Relaxed structures from a DFT study of gaseous Ru(cod)(CO)3; name: tricarbonyl(1,5-cyclooctadiene)ruthenium

They can include metastable forms and fragments. An ion may have rearranged or come apart. Learned potentials proposed many of the starting structures.

The neutral form of Ru(cod)(CO)3 (11 C, 12 H, 3 O and 1 Ru atoms, singlet), relaxed in ωB97X-D3(BJ):
27
pbc="F F F"
Ru -0.029 1.398 0.177
C 1.453 -1.225 -0.737
C 0.565 -0.831 -1.924
C -0.653 -0.019 -1.531
C -1.483 -0.293 -0.453
C -1.352 -1.525 0.432
C -0.528 -1.275 1.697
C 0.558 -0.233 1.499
C 1.459 -0.184 0.385
H 1.153 -2.203 -0.329
H 2.483 -1.365 -1.099
H 0.236 -1.721 -2.494
H 1.155 -0.22 -2.625
H -1.073 0.608 -2.323
H -2.476 0.165 -0.485
H -2.364 -1.861 0.705
H -0.917 -2.339 -0.166
H -0.094 -2.222 2.072
H -1.197 -0.907 2.492
H 0.966 0.123 2.453
H 2.453 0.219 0.606
C 0.984 2.476 1.348
O 1.625 3.088 2.071
C 0.525 2.412 -1.375
O 0.876 3.015 -2.282
C -1.673 2.22 0.766
O -2.652 2.699 1.119

The cation of Ru(cod)(CO)3 (11 C, 12 H, 3 O and 1 Ru atoms, charge +1, doublet), relaxed in ωB97X-D3(BJ):
27
pbc="F F F"
Ru -0.437 1.327 0.156
C 1.626 -0.989 -0.708
C 0.599 -0.873 -1.849
C -0.758 -0.349 -1.432
C -1.442 -0.719 -0.288
C -0.961 -1.762 0.708
C -0.185 -1.176 1.895
C 0.769 -0.057 1.542
C 1.518 0.068 0.384
H 1.57 -1.979 -0.234
H 2.635 -0.926 -1.139
H 0.459 -1.856 -2.333
H 0.994 -0.214 -2.636
H -1.338 0.134 -2.227
H -2.509 -0.474 -0.248
H -1.842 -2.295 1.094
H -0.362 -2.514 0.177
H 0.387 -1.969 2.411
H -0.894 -0.789 2.643
H 1.074 0.562 2.394
H 2.326 0.807 0.416
C 0.002 2.728 1.42
O 0.286 3.553 2.142
C 0.551 2.171 -1.302
O 1.122 2.677 -2.139
C -2.11 2.205 -0.279
O -3.082 2.707 -0.568

The anion of Ru(cod)(CO)3 (11 C, 12 H, 3 O and 1 Ru atoms, charge -1, doublet), relaxed in ωB97X-D3(BJ):
27
pbc="F F F"
Ru 0.29 1.677 0.324
C 1.424 -1.152 -0.761
C 0.499 -0.829 -1.949
C -0.914 -0.379 -1.649
C -1.721 -0.788 -0.66
C -1.358 -1.76 0.427
C -0.741 -1.099 1.675
C 0.436 -0.146 1.482
C 1.423 -0.178 0.42
H 1.24 -2.183 -0.407
H 2.449 -1.175 -1.171
H 0.46 -1.704 -2.629
H 0.972 -0.019 -2.526
H -1.318 0.369 -2.341
H -2.704 -0.308 -0.58
H -2.267 -2.303 0.743
H -0.674 -2.524 0.032
H -0.432 -1.923 2.352
H -1.538 -0.555 2.212
H 0.857 0.104 2.464
H 2.445 0.028 0.761
C 1.362 2.765 1.398
O 1.994 3.501 2.041
C 0.706 2.485 -1.352
O 0.971 3.01 -2.357
C -1.416 2.341 0.844
O -2.445 2.748 1.206
